Relaxed surfaces of Ni3Ga7 (Im-3m)

Miller indices refer to the conventional cell with roughly a = 8.4 Å. A slab's termination, or an adsorbate's site, needn't be the most stable one. Unless it was free, the lattice is the bulk crystal's, which may come from another functional.

A (111) slab (56 Ga and 24 Ni atoms), relaxed in r2SCAN:
80
Lattice="11.8286 0 0 5.9143 10.2439 0 0 0 23.4709" pbc="T T F"
Ga 0 0 7.346
Ni 2.058 1.188 7.783
Ni 9.771 1.188 7.783
Ni 5.914 7.867 7.783
Ga 11.829 4.796 7.87
Ga 10.068 7.846 7.87
Ga 13.589 7.846 7.87
Ga 4.294 0.684 8.13
Ga 7.535 0.684 8.13
Ga 2.739 3.376 8.13
Ga 9.089 3.376 8.13
Ga 4.36 6.183 8.13
Ga 7.469 6.183 8.13
Ga 11.829 2.321 8.425
Ga 7.924 9.083 8.425
Ga 15.733 9.083 8.425
Ni 9.76 5.635 8.663
Ni 13.897 5.635 8.663
Ni 11.829 9.218 8.663
Ga 5.914 3.415 9.389
Ga 11.829 6.829 9.462
Ni 5.914 1.05 9.99
Ni 3.866 4.597 9.99
Ni 7.962 4.597 9.99
Ga 1.904 1.099 10.149
Ga 9.924 1.099 10.149
Ga 5.914 8.045 10.149
Ga 10.327 4.29 10.6
Ga 13.33 4.29 10.6
Ga 8.879 6.799 10.6
Ga 14.778 6.799 10.6
Ga 10.38 9.399 10.6
Ga 13.277 9.399 10.6
Ni 11.829 2.419 10.949
Ni 8.01 9.034 10.949
Ni 15.648 9.034 10.949
Ga 4.021 2.322 10.955
Ga 7.807 2.322 10.955
Ga 5.914 5.6 10.955
Ga 0 0 11.55
Ga 11.829 6.829 11.921
Ga 5.914 1.229 12.516
Ni 11.829 4.41 12.522
Ga 4.021 4.508 12.516
Ga 7.807 4.508 12.516
Ni 9.733 8.039 12.522
Ni 13.924 8.039 12.522
Ga 2.95 0.03 12.871
Ga 8.879 0.03 12.871
Ga 1.501 2.539 12.871
Ga 10.327 2.539 12.871
Ga 4.466 7.674 12.871
Ga 7.363 7.674 12.871
Ga 9.924 5.73 13.321
Ga 13.733 5.73 13.321
Ga 11.829 9.028 13.321
Ni 3.866 2.232 13.48
Ni 7.962 2.232 13.48
Ni 5.914 5.779 13.48
Ga 0 0 14.009
Ga 5.914 3.415 14.081
Ni 2.069 1.194 14.808
Ni 9.76 1.194 14.808
Ni 5.914 7.855 14.808
Ga 11.829 4.508 15.046
Ga 9.819 7.99 15.046
Ga 13.839 7.99 15.046
Ga 4.36 0.646 15.341
Ga 7.469 0.646 15.341
Ga 2.739 3.453 15.341
Ga 9.089 3.453 15.341
Ga 4.294 6.145 15.341
Ga 7.535 6.145 15.341
Ga 11.829 2.033 15.601
Ga 7.675 9.227 15.601
Ga 15.982 9.227 15.601
Ni 9.771 5.641 15.687
Ni 13.887 5.641 15.687
Ni 11.829 9.206 15.687
Ga 11.829 6.829 16.125

A (111) slab with H added as an adsorbate (56 Ga, 1 H and 24 Ni atoms), relaxed in r2SCAN with the first 40 atoms held:
81
Lattice="11.8286 0 0 5.9143 10.2439 0 0 0 23.4709" pbc="T T F"
Ga 0 0 6.096
Ni 2.058 1.188 6.533
Ni 9.771 1.188 6.533
Ni 5.914 7.867 6.533
Ga 11.829 4.796 6.62
Ga 10.068 7.846 6.62
Ga 13.589 7.846 6.62
Ga 4.294 0.684 6.88
Ga 7.535 0.684 6.88
Ga 2.739 3.376 6.88
Ga 9.089 3.376 6.88
Ga 4.36 6.183 6.88
Ga 7.469 6.183 6.88
Ga 11.829 2.321 7.175
Ga 7.924 9.083 7.175
Ga 15.733 9.083 7.175
Ni 9.76 5.635 7.413
Ni 13.897 5.635 7.413
Ni 11.829 9.218 7.413
Ga 5.914 3.415 8.139
Ga 11.829 6.829 8.212
Ni 5.914 1.05 8.74
Ni 3.866 4.597 8.74
Ni 7.962 4.597 8.74
Ga 1.904 1.099 8.899
Ga 9.924 1.099 8.899
Ga 5.914 8.045 8.899
Ga 10.327 4.29 9.35
Ga 13.33 4.29 9.35
Ga 8.879 6.799 9.35
Ga 14.778 6.799 9.35
Ga 10.38 9.399 9.35
Ga 13.277 9.399 9.35
Ga 4.021 2.322 9.705
Ga 7.807 2.322 9.705
Ni 11.829 2.419 9.699
Ga 5.914 5.6 9.705
Ni 8.01 9.034 9.699
Ni 15.648 9.034 9.699
Ga 0 0 10.3
Ga 11.807 6.816 10.692
Ni 11.828 4.415 11.247
Ni 9.737 8.036 11.247
Ga 5.922 1.236 11.26
Ga 4.032 4.511 11.26
Ga 7.831 4.521 11.262
Ni 13.915 8.034 11.295
Ga 2.957 0.023 11.623
Ga 8.885 0.039 11.624
Ga 1.499 2.549 11.623
Ga 10.32 2.571 11.63
Ga 4.476 7.675 11.624
Ga 7.387 7.652 11.63
Ga 13.741 5.725 12.069
Ga 11.829 9.038 12.069
Ni 3.876 2.238 12.217
Ni 7.965 2.241 12.249
Ga 9.918 5.726 12.18
Ni 5.923 5.778 12.249
Ga 0.01 0.006 12.771
Ga 5.925 3.421 12.822
Ni 2.083 1.203 13.557
Ni 9.766 1.208 13.564
Ni 5.929 7.853 13.564
Ga 11.845 4.562 13.716
Ga 9.873 7.977 13.716
Ga 13.8 7.967 13.845
Ga 4.386 0.649 14.056
Ga 7.477 0.626 14.1
Ga 2.755 3.474 14.056
Ga 9.093 3.479 14.148
Ga 7.559 6.136 14.148
Ga 4.281 6.162 14.1
Ga 11.838 2.081 14.317
Ga 7.721 9.211 14.317
Ga 15.98 9.226 14.349
Ni 13.872 5.645 14.455
Ni 11.825 9.191 14.455
Ni 9.786 5.65 14.59
Ga 11.774 6.798 15.044
H 10.496 6.06 16.024

A (111) slab with H added as an adsorbate (56 Ga, 1 H and 24 Ni atoms), relaxed in r2SCAN with the first 40 atoms held:
81
Lattice="11.8286 0 0 5.9143 10.2439 0 0 0 23.4709" pbc="T T F"
Ga 0 0 6.096
Ni 2.058 1.188 6.533
Ni 9.771 1.188 6.533
Ni 5.914 7.867 6.533
Ga 11.829 4.796 6.62
Ga 10.068 7.846 6.62
Ga 13.589 7.846 6.62
Ga 4.294 0.684 6.88
Ga 7.535 0.684 6.88
Ga 2.739 3.376 6.88
Ga 9.089 3.376 6.88
Ga 4.36 6.183 6.88
Ga 7.469 6.183 6.88
Ga 11.829 2.321 7.175
Ga 7.924 9.083 7.175
Ga 15.733 9.083 7.175
Ni 9.76 5.635 7.413
Ni 13.897 5.635 7.413
Ni 11.829 9.218 7.413
Ga 5.914 3.415 8.139
Ga 11.829 6.829 8.212
Ni 5.914 1.05 8.74
Ni 3.866 4.597 8.74
Ni 7.962 4.597 8.74
Ga 1.904 1.099 8.899
Ga 9.924 1.099 8.899
Ga 5.914 8.045 8.899
Ga 10.327 4.29 9.35
Ga 13.33 4.29 9.35
Ga 8.879 6.799 9.35
Ga 14.778 6.799 9.35
Ga 10.38 9.399 9.35
Ga 13.277 9.399 9.35
Ga 4.021 2.322 9.705
Ga 7.807 2.322 9.705
Ni 11.829 2.419 9.699
Ga 5.914 5.6 9.705
Ni 8.01 9.034 9.699
Ni 15.648 9.034 9.699
Ga 0 0 10.3
Ga 11.853 6.813 10.685
Ga 5.91 1.219 11.26
Ni 11.833 4.413 11.272
Ga 4.006 4.514 11.26
Ga 7.809 4.516 11.276
Ni 9.742 8.03 11.276
Ni 13.922 8.033 11.252
Ga 2.961 0.029 11.612
Ga 8.871 0.01 11.634
Ga 1.505 2.543 11.598
Ga 10.314 2.535 11.602
Ga 4.469 7.66 11.602
Ga 7.368 7.657 11.625
Ga 9.938 5.731 12.105
Ga 11.83 9.023 12.089
Ni 3.864 2.234 12.235
Ni 7.955 2.232 12.218
Ga 13.758 5.724 12.166
Ni 5.894 5.764 12.279
Ga 5.907 3.404 12.819
Ga 5.916 10.236 12.779
Ni 2.06 1.183 13.539
Ni 9.755 1.193 13.55
Ni 5.93 7.86 13.562
Ga 11.876 4.595 13.787
Ga 9.899 7.944 13.808
Ga 13.768 7.978 13.752
Ga 4.354 0.645 14.099
Ga 7.446 0.669 14.08
Ga 2.647 3.442 14.073
Ga 9.101 3.443 14.095
Ga 7.567 6.138 14.101
Ga 4.279 6.298 14.168
Ga 11.814 2.096 14.282
Ga 7.738 9.2 14.302
Ga 15.935 9.203 14.301
Ni 9.804 5.626 14.48
Ni 11.831 9.215 14.468
Ni 13.944 5.65 14.601
Ga 11.87 6.831 15.1
H 15.083 5.842 15.642

A (111) slab with H added as an adsorbate (56 Ga, 1 H and 24 Ni atoms), relaxed in r2SCAN with the first 40 atoms held:
81
Lattice="11.8286 0 0 5.9143 10.2439 0 0 0 23.4709" pbc="T T F"
Ga 0 0 6.096
Ni 2.058 1.188 6.533
Ni 9.771 1.188 6.533
Ni 5.914 7.867 6.533
Ga 11.829 4.796 6.62
Ga 10.068 7.846 6.62
Ga 13.589 7.846 6.62
Ga 4.294 0.684 6.88
Ga 7.535 0.684 6.88
Ga 2.739 3.376 6.88
Ga 9.089 3.376 6.88
Ga 4.36 6.183 6.88
Ga 7.469 6.183 6.88
Ga 11.829 2.321 7.175
Ga 7.924 9.083 7.175
Ga 15.733 9.083 7.175
Ni 9.76 5.635 7.413
Ni 13.897 5.635 7.413
Ni 11.829 9.218 7.413
Ga 5.914 3.415 8.139
Ga 11.829 6.829 8.212
Ni 5.914 1.05 8.74
Ni 3.866 4.597 8.74
Ni 7.962 4.597 8.74
Ga 1.904 1.099 8.899
Ga 9.924 1.099 8.899
Ga 5.914 8.045 8.899
Ga 10.327 4.29 9.35
Ga 13.33 4.29 9.35
Ga 8.879 6.799 9.35
Ga 14.778 6.799 9.35
Ga 10.38 9.399 9.35
Ga 13.277 9.399 9.35
Ga 4.021 2.322 9.705
Ga 7.807 2.322 9.705
Ni 11.829 2.419 9.699
Ga 5.914 5.6 9.705
Ni 8.01 9.034 9.699
Ni 15.648 9.034 9.699
Ga 0 0 10.3
Ga 11.825 6.827 10.671
Ga 5.914 1.224 11.259
Ni 11.832 4.412 11.277
Ga 4.017 4.51 11.259
Ga 7.808 4.508 11.259
Ni 9.737 8.041 11.277
Ni 13.913 8.032 11.253
Ga 2.945 0.031 11.622
Ga 8.864 0.015 11.621
Ga 1.499 2.535 11.622
Ga 10.325 2.533 11.606
Ga 4.445 7.669 11.621
Ga 7.356 7.675 11.606
Ga 9.925 5.73 12.067
Ga 13.734 5.737 12.07
Ga 11.835 9.026 12.07
Ni 3.871 2.235 12.228
Ni 7.96 2.23 12.223
Ni 5.911 5.779 12.223
Ga 5.917 3.416 12.806
Ga 17.665 10.199 12.813
Ni 9.765 1.183 13.531
Ni 5.907 7.865 13.531
Ni 2.072 1.196 13.554
Ga 11.841 4.513 13.798
Ga 9.829 7.998 13.798
Ga 13.936 8.046 13.754
Ga 7.51 0.623 14.076
Ga 4.391 0.654 14.071
Ga 2.762 3.476 14.071
Ga 9.106 3.453 14.06
Ga 4.295 6.193 14.076
Ga 7.543 6.16 14.06
Ga 11.829 2.037 14.329
Ga 7.679 9.226 14.329
Ni 9.778 5.646 14.429
Ni 13.904 5.668 14.434
Ni 11.861 9.207 14.434
Ga 16.106 9.299 14.727
Ga 11.86 6.847 14.831
H 16.073 9.28 16.287
